Relaxed surfaces of Pd20Te7 (R-3)

Miller indices refer to the conventional cell with roughly a = 11.9 Å, c = 11.3 Å. A slab's termination, or an adsorbate's site, needn't be the most stable one. Unless it was free, the lattice is the bulk crystal's, which may come from another functional.

A (01-12) slab with O2H added as an adsorbate (1 H, 2 O, 40 Pd and 14 Te atoms), relaxed in RPBE with the first 27 atoms held:
57
Lattice="7.977 0 0 0 12.1166 0 0 0 23.8529" pbc="T T F"
Te 6.616 0.874 6.106
Pd 2.857 6.676 6.454
Te 5.028 8.465 6.479
Pd 1.077 1.918 6.607
Pd 4.048 1.677 6.679
Pd 0.178 7.469 6.719
Pd 5.75 5.933 6.968
Pd 0.106 10.879 7.031
Te 3.644 4.26 7.173
Pd 2.587 9.4 7.384
Pd 5.13 11.101 7.393
Pd 0.846 4.745 7.456
Pd 6.301 3.175 7.644
Te 2.41 12.042 7.978
Pd 6.648 8.851 8.631
Pd 7.744 0.939 8.83
Pd 4.049 7.416 8.875
Pd 2.324 2.789 9.02
Te 1.279 7.689 9.047
Pd 4.793 1.264 9.334
Pd 7.098 6.058 9.359
Te 7.808 3.474 9.84
Pd 4.586 4.623 9.761
Pd 0.898 10.267 9.801
Pd 3.796 10.196 9.881
Te 6.321 11.164 10.156
Pd 1.8 5.401 10.42
Pd 2.053 0.546 10.73
Te 5.315 7.076 11.169
Pd 7.797 7.99 11.392
Te 3.901 2.546 11.491
Pd 2.765 7.982 11.519
Pd 7.201 1.376 11.681
Pd 6.908 4.848 11.946
Pd 1.375 3.187 12.144
Pd 4.704 12.075 12.054
Pd 4.079 5.12 12.434
Te 2.46 10.533 12.437
Pd 7.53 10.673 12.414
Pd 5.023 9.214 12.884
Te 1.283 6.064 13.246
Pd 5.426 2.848 13.657
Pd 2.844 1.332 13.766
Pd 1.075 8.672 13.847
Pd 6.57 6.986 13.97
Te 0.154 1.785 14.178
Pd 3.556 7.149 14.276
Pd 6.051 0.105 14.469
Pd 2.644 4.118 14.578
Pd 7.65 4.339 14.616
Pd 3.631 10.874 14.766
Pd 0.886 11.403 14.788
Te 6.759 9.596 14.9
Te 5.074 5.108 15.231
O 3.902 11.49 16.687
O 5.107 0.21 16.784
H 4.708 1.102 16.855

A (01-12) slab with O2H added as an adsorbate (1 H, 2 O, 40 Pd and 14 Te atoms), relaxed in RPBE with the first 27 atoms held:
57
Lattice="7.977 0 0 0 12.1166 0 0 0 23.8529" pbc="T T F"
Te 6.616 0.874 6.106
Pd 2.857 6.676 6.454
Te 5.028 8.465 6.479
Pd 1.077 1.918 6.607
Pd 4.048 1.677 6.679
Pd 0.178 7.469 6.719
Pd 5.75 5.933 6.968
Pd 0.106 10.879 7.031
Te 3.644 4.26 7.173
Pd 2.587 9.4 7.384
Pd 5.13 11.101 7.393
Pd 0.846 4.745 7.456
Pd 6.301 3.175 7.644
Te 2.41 12.042 7.978
Pd 6.648 8.851 8.631
Pd 7.744 0.939 8.83
Pd 4.049 7.416 8.875
Pd 2.324 2.789 9.02
Te 1.279 7.689 9.047
Pd 4.793 1.264 9.334
Pd 7.098 6.058 9.359
Te 7.808 3.474 9.84
Pd 4.586 4.623 9.761
Pd 0.898 10.267 9.801
Pd 3.796 10.196 9.881
Te 6.321 11.164 10.156
Pd 1.8 5.401 10.42
Pd 2.034 0.544 10.737
Te 5.303 7.073 11.156
Pd 7.757 8.027 11.385
Te 3.921 2.556 11.485
Pd 2.728 7.993 11.501
Pd 7.149 1.429 11.694
Pd 6.932 4.863 11.955
Pd 4.667 12.066 12.045
Pd 1.385 3.165 12.111
Pd 4.088 5.134 12.441
Pd 7.607 10.729 12.425
Te 2.427 10.529 12.454
Pd 5.025 9.259 12.783
Te 1.239 6.084 13.239
Pd 2.885 1.334 13.747
Pd 5.423 2.881 13.659
Pd 1.003 8.664 13.853
Pd 6.493 7.033 13.959
Te 0.238 1.848 14.214
Pd 3.519 7.187 14.243
Pd 6.168 0.203 14.363
Pd 2.59 4.143 14.555
Pd 7.612 4.385 14.641
Pd 3.799 10.826 14.761
Te 6.629 9.727 14.867
Pd 0.973 11.365 14.879
Te 5.026 5.137 15.219
O 2.623 11.44 16.432
O 2.515 10.285 17.354
H 3.149 10.571 18.041

A (0001) slab with O2H added as an adsorbate (1 H, 2 O, 60 Pd and 21 Te atoms), relaxed in RPBE with the first 41 atoms held:
84
Lattice="12.1166 0 0 6.0583 10.4933 0 0 0 25.2941" pbc="T T F"
Pd 2.485 0.459 6.366
Pd 10.477 1.923 6.366
Pd 5.213 8.112 6.366
Pd 7.647 1.281 6.49
Pd 3.344 3.23 6.49
Pd 7.184 5.982 6.49
Te 13.005 2.503 7.126
Pd 6.058 3.498 7.083
Te 7.782 8.473 7.126
Te 15.563 10.011 7.126
Pd 11.301 4.554 7.205
Pd 14.639 7.51 7.205
Pd 10.41 8.922 7.205
Te 4.984 1.083 7.257
Te 8.687 3.774 7.257
Te 4.504 5.636 7.257
Te 12.117 6.996 7.844
Pd 0 0 7.877
Pd 14.119 4.882 8.342
Pd 9.285 6.318 8.342
Pd 12.946 9.787 8.342
Pd 2.92 0.046 9.098
Pd 10.617 2.506 9.098
Pd 4.638 7.942 9.098
Pd 7.463 2.226 9.274
Pd 4.255 2.917 9.274
Pd 6.457 5.35 9.274
Pd 13.493 2.409 9.758
Pd 7.456 8.096 9.758
Pd 15.4 10.481 9.758
Pd 11.409 5.25 9.953
Pd 13.982 7.255 9.953
Pd 10.959 8.481 9.953
Pd 0 0 10.634
Pd 5.291 0.765 10.777
Pd 8.809 4.2 10.777
Pd 4.075 5.529 10.777
Te 13.711 4.789 11.159
Te 9.408 6.718 11.159
Te 13.23 9.48 11.159
Te 6.058 3.498 11.397
Te 4.943 8.05 11.636
Te 2.671 0.276 11.664
Te 10.605 2.209 11.676
Pd 3.338 2.821 11.91
Pd 8.091 1.447 11.991
Pd 6.864 6.303 12.021
Pd 12.115 6.954 12.144
Pd 10.701 9.368 12.923
Pd 16.333 10.272 12.915
Pd 12.95 1.713 13.027
Pd 10.564 4.637 13.035
Pd 14.867 6.975 12.965
Pd 7.14 9.088 13.054
Pd 5.676 1.564 13.548
Pd 7.708 3.928 13.494
Pd 4.781 4.847 13.479
Pd 13.415 4.528 13.687
Pd 13.505 9.526 13.688
Pd 9.075 7 13.777
Pd 9.963 2.181 14.497
Pd 5.021 7.788 14.517
Pd 3.186 2.635 14.632
Pd 11.947 6.983 14.882
Te 12.068 0.025 15.107
Te 6.746 5.785 15.233
Te 10.215 8.952 15.485
Te 7.473 1.37 15.552
Te 14.544 7.514 15.581
Pd 15.549 10.039 15.623
Te 10.983 4.534 15.67
Pd 12.751 2.508 15.751
Pd 5.708 3.363 15.815
Pd 7.517 8.426 15.814
Pd 4.633 0.889 16.242
Pd 4.174 5.643 16.225
Pd 8.461 3.892 16.272
Pd 13.527 5.102 16.415
Pd 12.758 9.409 16.362
Pd 9.576 6.546 16.621
Te 3.252 3.277 17.122
O 8.272 7.798 17.874
O 7.246 7.043 18.61
H 7.777 6.721 19.365

A (0001) slab with O2H added as an adsorbate (1 H, 2 O, 60 Pd and 21 Te atoms), relaxed in RPBE with the first 41 atoms held:
84
Lattice="12.1166 0 0 6.0583 10.4933 0 0 0 25.2941" pbc="T T F"
Pd 2.485 0.459 6.366
Pd 10.477 1.923 6.366
Pd 5.213 8.112 6.366
Pd 7.647 1.281 6.49
Pd 3.344 3.23 6.49
Pd 7.184 5.982 6.49
Te 13.005 2.503 7.126
Pd 6.058 3.498 7.083
Te 7.782 8.473 7.126
Te 15.563 10.011 7.126
Pd 11.301 4.554 7.205
Pd 14.639 7.51 7.205
Pd 10.41 8.922 7.205
Te 4.984 1.083 7.257
Te 8.687 3.774 7.257
Te 4.504 5.636 7.257
Te 12.117 6.996 7.844
Pd 0 0 7.877
Pd 14.119 4.882 8.342
Pd 9.285 6.318 8.342
Pd 12.946 9.787 8.342
Pd 2.92 0.046 9.098
Pd 10.617 2.506 9.098
Pd 4.638 7.942 9.098
Pd 7.463 2.226 9.274
Pd 4.255 2.917 9.274
Pd 6.457 5.35 9.274
Pd 13.493 2.409 9.758
Pd 7.456 8.096 9.758
Pd 15.4 10.481 9.758
Pd 11.409 5.25 9.953
Pd 13.982 7.255 9.953
Pd 10.959 8.481 9.953
Pd 0 0 10.634
Pd 5.291 0.765 10.777
Pd 8.809 4.2 10.777
Pd 4.075 5.529 10.777
Te 13.711 4.789 11.159
Te 9.408 6.718 11.159
Te 13.23 9.48 11.159
Te 6.058 3.498 11.397
Te 2.652 0.48 11.615
Te 10.517 2.08 11.696
Te 5.056 8.201 11.666
Pd 7.978 1.471 11.95
Pd 6.806 6.2 11.908
Pd 12.043 6.68 12.287
Pd 13.07 2.334 12.538
Pd 7.519 8.801 12.637
Pd 14.945 7.118 12.721
Pd 3.827 2.589 12.882
Pd 10.379 9.174 12.868
Pd 11.43 0.04 13.4
Pd 10.879 4.286 13.359
Pd 7.707 4.045 13.503
Pd 4.764 5.164 13.559
Pd 5.966 0.954 13.693
Pd 9.203 6.591 13.708
Pd 13.039 8.929 13.67
Pd 13.988 4.696 13.865
Pd 9.531 2.002 14.329
Pd 2.287 0.346 14.424
Pd 4.998 7.798 14.486
Pd 11.898 6.503 15.103
Pd 12.322 2.156 15.218
Pd 15.265 9.852 15.184
Pd 5.618 3.171 15.354
Te 14.491 7.23 15.365
Pd 7.563 8.289 15.399
Te 2.993 2.694 15.497
Te 6.732 5.707 15.51
Te 10.195 8.622 15.522
Te 7.346 1.113 15.96
Te 17.847 10.117 15.991
Te 10.875 4.171 16.076
Pd 4.631 0.628 16.174
Pd 8.285 3.59 16.31
Pd 4.056 5.353 16.265
Pd 12.713 9.032 16.395
Pd 9.29 6.247 16.457
Pd 13.457 4.513 16.625
O 3.862 5.514 18.319
O 14.633 5.106 18.753
H 2.722 4.268 19.214

A (0001) slab (60 Pd and 21 Te atoms), relaxed in RPBE with the first 41 atoms held:
81
Lattice="12.1166 0 0 6.0583 10.4933 0 0 0 25.2941" pbc="T T F"
Pd 2.485 0.459 6.366
Pd 10.477 1.923 6.366
Pd 5.213 8.112 6.366
Pd 7.647 1.281 6.49
Pd 3.344 3.23 6.49
Pd 7.184 5.982 6.49
Te 13.005 2.503 7.126
Pd 6.058 3.498 7.083
Te 7.782 8.473 7.126
Te 15.563 10.011 7.126
Pd 11.301 4.554 7.205
Pd 14.639 7.51 7.205
Pd 10.41 8.922 7.205
Te 4.984 1.083 7.257
Te 8.687 3.774 7.257
Te 4.504 5.636 7.257
Te 12.117 6.996 7.844
Pd 0 0 7.877
Pd 14.119 4.882 8.342
Pd 9.285 6.318 8.342
Pd 12.946 9.787 8.342
Pd 2.92 0.046 9.098
Pd 10.617 2.506 9.098
Pd 4.638 7.942 9.098
Pd 7.463 2.226 9.274
Pd 4.255 2.917 9.274
Pd 6.457 5.35 9.274
Pd 13.493 2.409 9.758
Pd 7.456 8.096 9.758
Pd 15.4 10.481 9.758
Pd 11.409 5.25 9.953
Pd 13.982 7.255 9.953
Pd 10.959 8.481 9.953
Pd 0 0 10.634
Pd 5.291 0.765 10.777
Pd 8.809 4.2 10.777
Pd 4.075 5.529 10.777
Te 13.711 4.789 11.159
Te 9.408 6.718 11.159
Te 13.23 9.48 11.159
Te 6.058 3.498 11.397
Te 4.913 7.991 11.644
Te 2.688 0.261 11.679
Te 10.603 2.189 11.665
Pd 3.317 2.821 11.914
Pd 8.087 1.467 12.022
Pd 6.861 6.27 11.983
Pd 12.085 6.992 12.167
Pd 7.097 9.036 12.942
Pd 16.297 10.205 12.865
Pd 12.948 1.674 13.039
Pd 10.552 4.611 13.041
Pd 14.841 6.908 12.975
Pd 10.688 9.428 13.05
Pd 5.643 1.679 13.496
Pd 4.82 4.82 13.503
Pd 7.725 4.04 13.56
Pd 13.369 4.474 13.682
Pd 9.1 7.041 13.688
Pd 13.491 9.479 13.683
Pd 10.098 2.066 14.462
Pd 5.026 7.669 14.515
Pd 3.181 2.676 14.643
Pd 11.908 6.874 14.919
Te 18.1 10.454 15.066
Te 7.435 1.27 15.479
Te 6.814 5.716 15.513
Te 14.529 7.429 15.582
Te 10.14 8.798 15.632
Pd 15.534 9.953 15.604
Te 11.022 4.379 15.671
Pd 7.5 8.358 15.69
Pd 12.814 2.391 15.827
Pd 5.704 3.312 15.903
Pd 4.611 0.801 16.05
Pd 8.525 3.598 16.275
Pd 4.191 5.604 16.298
Pd 12.736 9.314 16.34
Pd 13.545 5.018 16.424
Pd 9.35 6.322 16.393
Te 3.256 3.202 17.158
